Relaxed point defects in Tl2Ag2GeTe4 (Ibam)

Each is one defect in a periodic cell, named by the atoms that it adds and removes. Nearby atoms may have rearranged, and its site needn't be the most stable one. Unless it was free, the lattice is the bulk crystal's, which may come from another functional.

Tl in place of one Te atom (Ag12Ge6Te23Tl13, charge -1), relaxed in r2SCAN:
54
Lattice="0 12.9999 0 -9.0043 6.5 -7.3651 -9.0043 6.5 7.3651" pbc="T T T"
Te -7.345 14.773 -5.656
Te -10.664 11.46 -5.363
Te -10.204 18.137 -5.411
Tl -7.726 9.111 -5.316
Ge -6.163 12.955 -3.824
Ag -11.929 16.532 -3.841
Ge -8.581 6.559 -3.742
Ag -12.134 9.332 -3.698
Ge -12.023 12.951 -3.68
Ag -8.992 16.012 -3.719
Ag -6.001 16.362 -3.59
Ag -5.52 9.909 -3.159
Ag -9.512 10.215 -3.117
Te -10.373 7.768 -2.126
Te -10.666 14.471 -2.064
Te -13.613 18.001 -2.08
Te -13.311 11.426 -1.999
Te -4.598 14.354 -1.975
Te -4.293 7.888 -1.895
Te -7.697 17.822 -1.853
Te -7.449 11.374 -1.804
Tl -4.546 4.768 -0.278
Tl -7.444 14.556 -0.264
Tl -16.599 18.253 -0.322
Tl -7.679 8.161 -0.224
Tl -1.757 1.367 -0.116
Tl -16.622 24.22 -0.091
Tl -13.402 14.45 -0.016
Tl -13.532 20.896 0.002
Tl -4.499 11.375 0.113
Tl -10.649 11.329 0.159
Tl -10.421 17.98 0.183
Tl -1.526 8.172 0.357
Te -13.894 17.646 1.755
Te -10.605 14.383 1.948
Te -4.739 14.46 1.904
Te -10.371 7.969 2.037
Te -7.321 11.45 2.01
Te -4.438 7.939 2.077
Te -13.513 11.595 2.112
Te -7.609 18.185 2.068
Ag -11.794 16.628 3.285
Ag -8.888 15.99 3.468
Ge -5.975 12.96 3.627
Ag -5.992 16.553 3.594
Ag -12.076 9.476 3.687
Ag -8.95 9.972 3.709
Ge -12.003 13.028 3.687
Ge -9.006 6.55 3.791
Ag -6.042 9.43 3.794
Te -7.311 14.488 5.247
Te -10.662 11.485 5.302
Te -10.391 17.919 5.29
Te -7.695 7.997 5.55

Tl in place of one Ag atom (Ag11Ge6Te24Tl13, charge +2), loosely relaxed in r2SCAN:
54
Lattice="0 12.9999 0 -9.0043 6.5 -7.3651 -9.0043 6.5 7.3651" pbc="T T T"
Te -10.207 18.071 -5.458
Te -10.812 11.598 -5.431
Te -7.332 14.542 -5.347
Te -7.507 8.116 -5.191
Ag -11.932 16.495 -3.884
Ge -5.992 12.968 -3.791
Ge -8.965 6.489 -3.697
Tl -9.057 10.136 -3.691
Ag -12.335 9.37 -3.63
Ge -12.086 12.993 -3.601
Ag -9.004 15.954 -3.631
Ag -5.677 9.449 -3.525
Ag -6.016 16.497 -3.512
Te -13.518 18.096 -2.183
Te -10.42 8.021 -2.118
Te -4.625 14.353 -2.082
Te -7.29 11.577 -1.961
Te -10.699 14.483 -2.014
Te -13.312 11.427 -1.931
Te -7.764 18.049 -1.914
Te -4.127 8.033 -1.827
Tl -16.428 17.923 -0.411
Tl -4.611 5.081 -0.272
Tl -16.514 24.349 -0.302
Tl -7.521 14.594 -0.201
Tl -13.601 20.971 -0.055
Tl -1.472 1.507 0.024
Tl -7.523 8.039 0.069
Tl -13.422 14.532 0.055
Tl -4.368 11.528 0.196
Tl -1.437 8.118 0.29
Tl -10.485 17.802 0.271
Tl -10.635 11.398 0.357
Te -10.396 7.943 1.946
Te -4.793 14.544 1.864
Te -13.776 17.906 1.904
Te -7.325 11.463 1.96
Te -10.61 14.418 1.998
Te -4.411 7.931 2.067
Te -7.649 18.079 2.06
Te -13.484 11.66 2.188
Ag -11.89 16.583 3.446
Ag -12.052 9.506 3.594
Ag -9.017 9.982 3.587
Ge -6.005 13.018 3.576
Ge -9.036 6.552 3.693
Ag -8.995 15.985 3.667
Ag -6.03 9.514 3.78
Ge -11.946 13.045 3.781
Ag -6.139 16.58 3.808
Te -10.649 11.414 5.341
Te -7.386 14.398 5.311
Te -10.387 18.001 5.29
Te -7.675 7.95 5.419

Ge in place of one Te atom (Ag12Ge7Te23Tl12, charge -2), loosely relaxed in r2SCAN:
54
Lattice="0 12.9999 0 -9.0043 6.5 -7.3651 -9.0043 6.5 7.3651" pbc="T T T"
Ge -7.65 7.912 -5.5
Te -10.718 11.449 -5.346
Te -7.379 14.51 -5.3
Te -10.315 17.996 -5.272
Ag -6.037 9.257 -3.998
Ag -8.858 9.855 -4.008
Ge -8.787 6.588 -3.776
Ge -12.055 12.928 -3.686
Ge -6.032 12.952 -3.678
Ag -12.005 16.478 -3.68
Ag -12.003 9.394 -3.557
Ag -5.987 16.485 -3.589
Ag -9.035 15.934 -3.524
Te -4.332 8.092 -2.071
Te -7.367 11.398 -2.094
Te -10.249 7.924 -1.996
Te -13.449 11.463 -2.05
Te -10.765 14.399 -1.978
Te -4.606 14.351 -1.996
Te -13.688 17.984 -2.038
Te -7.643 17.957 -1.917
Tl -10.498 18.066 -0.152
Tl -4.561 5.047 -0.053
Tl -10.625 11.511 -0.064
Tl -7.457 14.469 -0.149
Tl -4.409 11.568 -0.033
Tl -16.446 17.938 0.044
Tl -13.672 21.241 -0.042
Tl -1.463 7.917 0.087
Tl -7.594 8.083 0.083
Tl -1.222 1.479 0.312
Tl -16.412 24.776 0.347
Tl -13.814 14.842 0.448
Te -13.625 18.15 1.925
Te -4.329 7.941 1.969
Te -10.371 8.012 2.049
Te -7.364 11.527 1.963
Te -10.7 14.486 1.957
Te -4.633 14.479 2.002
Te -7.725 18.069 1.966
Te -13.343 11.512 2.093
Ag -6.005 9.466 3.605
Ge -6 12.983 3.644
Ag -9.022 15.974 3.626
Ag -6.059 16.513 3.554
Ag -12.028 16.615 3.592
Ag -12.034 9.491 3.744
Ag -8.984 10.046 3.693
Ge -11.981 13.046 3.709
Ge -9.021 19.506 3.715
Te -7.639 8.004 5.342
Te -7.35 14.467 5.296
Te -10.297 17.933 5.344
Te -10.663 11.542 5.38

Ge in place of one Te atom (Ag12Ge7Te23Tl12, charge -1, atomic moments summing to 0.5 μB), loosely relaxed in r2SCAN:
54
Lattice="0 12.9999 0 -9.0043 6.5 -7.3651 -9.0043 6.5 7.3651" pbc="T T T"
Ge -7.622 7.824 -5.456
Te -10.686 11.486 -5.352
Te -7.344 14.525 -5.311
Te -10.365 17.987 -5.254
Ag -6.083 9.344 -4.029
Ag -8.869 9.845 -4.014
Ge -8.826 6.53 -3.727
Ge -12.046 12.933 -3.667
Ge -6.021 12.971 -3.675
Ag -12.007 9.407 -3.589
Ag -9.045 15.919 -3.554
Ag -12.026 16.457 -3.638
Ag -5.963 16.501 -3.592
Te -4.393 8.086 -2.122
Te -7.389 11.427 -2.106
Te -13.442 11.457 -2.05
Te -10.247 7.966 -2.006
Te -10.753 14.395 -1.952
Te -4.615 14.389 -1.999
Te -13.686 18.012 -2.029
Te -7.658 17.957 -1.933
Tl -4.528 5.023 -0.058
Tl -10.625 11.498 -0.063
Tl -7.435 14.477 -0.113
Tl -10.516 18.097 -0.123
Tl -13.599 21.162 -0.073
Tl -4.483 11.492 -0.047
Tl -7.553 8.037 0.064
Tl -1.49 7.987 0.109
Tl -16.448 17.971 0.063
Tl -1.176 1.448 0.289
Tl -13.654 14.648 0.314
Tl -16.554 24.668 0.261
Te -4.331 7.933 1.983
Te -10.372 8.026 2.031
Te -7.359 11.549 1.968
Te -10.656 14.516 2.004
Te -4.629 14.48 1.992
Te -13.623 18.116 1.969
Te -7.751 18.071 1.99
Te -13.383 11.579 2.069
Ag -6.051 16.522 3.535
Ag -6.007 9.476 3.603
Ge -5.998 13 3.645
Ag -11.997 16.61 3.648
Ge -9.037 6.533 3.712
Ag -12.02 9.504 3.729
Ag -8.985 10.063 3.686
Ge -11.981 13.055 3.699
Ag -9.009 16.008 3.708
Te -7.633 8.013 5.326
Te -7.338 14.469 5.312
Te -10.677 11.541 5.369
Te -10.319 18.018 5.39

Ge in place of one Ag atom (Ag11Ge7Te24Tl12, charge +1), loosely relaxed in r2SCAN:
54
Lattice="0 12.9999 0 -9.0043 6.5 -7.3651 -9.0043 6.5 7.3651" pbc="T T T"
Te -10.706 11.563 -5.453
Te -7.417 14.443 -5.363
Te -10.268 18.105 -5.391
Te -7.778 8.307 -5.248
Ag -6.026 16.511 -3.757
Ge -9.002 6.57 -3.675
Ge -12.012 13.009 -3.681
Ge -6.034 12.979 -3.712
Ag -9.001 16.017 -3.678
Ag -11.915 16.533 -3.729
Ag -12.113 9.453 -3.636
Ag -5.843 9.475 -3.589
Ge -9.15 10.062 -3.58
Te -7.643 18.07 -2.059
Te -4.257 7.932 -1.966
Te -13.332 11.511 -2.011
Te -10.614 14.449 -2.02
Te -4.725 14.479 -2.044
Te -13.576 18.027 -2.035
Te -10.377 7.996 -1.948
Te -7.274 11.484 -1.934
Tl -1.543 1.528 -0.183
Tl -4.55 4.985 -0.168
Tl -16.446 17.911 -0.192
Tl -16.576 24.306 -0.162
Tl -10.439 17.939 -0.119
Tl -13.417 14.572 -0.027
Tl -1.534 8.055 0.111
Tl -10.597 11.472 0.081
Tl -4.424 11.497 0.077
Tl -7.508 14.525 0.064
Tl -13.59 21.029 0.119
Tl -7.508 8.076 0.23
Te -10.375 7.975 2.023
Te -7.307 11.5 2.026
Te -13.406 11.596 1.995
Te -10.648 14.458 2.003
Te -4.672 14.503 1.977
Te -13.701 18.021 1.977
Te -7.682 18.021 1.991
Te -4.355 8.024 2.051
Ag -11.984 16.525 3.572
Ag -12.067 9.477 3.667
Ag -8.962 9.98 3.66
Ge -11.969 12.971 3.685
Ge -5.948 12.99 3.668
Ag -8.97 15.914 3.683
Ag -6.058 16.549 3.702
Ge -9.038 19.465 3.675
Ag -6.002 9.46 3.803
Te -10.634 11.456 5.335
Te -7.319 14.429 5.347
Te -10.378 17.962 5.325
Te -7.678 7.886 5.391

Ge in place of one Tl atom (Ag12Ge7Te24Tl11, charge +1), loosely relaxed in r2SCAN:
54
Lattice="0 12.9999 0 -9.0043 6.5 -7.3651 -9.0043 6.5 7.3651" pbc="T T T"
Te -10.386 18.114 -5.406
Te -7.681 8.064 -5.335
Te -10.719 11.61 -5.284
Te -7.407 14.531 -5.337
Ag -9.05 16.108 -3.796
Ag -12.053 16.596 -3.815
Ge -9.014 6.545 -3.718
Ag -9.079 10.06 -3.66
Ge -6.067 13.013 -3.704
Ag -12.025 9.524 -3.641
Ag -6.057 9.45 -3.559
Ge -12.117 13.047 -3.634
Ag -5.993 16.52 -3.636
Te -13.722 17.976 -2.056
Te -10.408 7.956 -2.009
Te -4.322 7.976 -1.99
Te -7.391 11.549 -1.981
Te -4.678 14.457 -2.034
Te -10.703 14.607 -2.011
Te -7.691 18.044 -2.026
Te -13.4 11.514 -1.94
Tl -16.549 17.994 -0.118
Tl -10.492 17.964 -0.082
Tl -16.444 24.706 -0.068
Tl -1.462 1.648 0.035
Tl -4.478 4.948 -0.017
Tl -7.522 7.991 0.007
Tl -10.156 10.832 -0.029
Tl -4.583 11.378 -0.018
Ge -12.012 13.26 0.034
Tl -7.443 14.593 -0.026
Tl -1.542 8.076 0.1
Tl -13.512 20.869 0.127
Te -10.419 7.996 1.967
Te -4.406 8.003 1.995
Te -13.399 11.53 1.97
Te -7.358 11.632 1.967
Te -4.667 14.561 2.019
Te -13.816 17.979 1.988
Te -7.758 18.048 2.04
Te -10.644 14.607 2.053
Ag -6.111 9.506 3.611
Ag -9.033 10.073 3.583
Ge -12.044 13.021 3.648
Ag -6.021 16.57 3.634
Ag -12.049 9.489 3.68
Ge -5.992 13.06 3.688
Ag -12.119 16.595 3.694
Ge -9.091 19.542 3.704
Ag -8.96 16.099 3.889
Te -7.725 8.022 5.335
Te -10.691 11.531 5.299
Te -10.46 18.064 5.349
Te -7.336 14.483 5.393
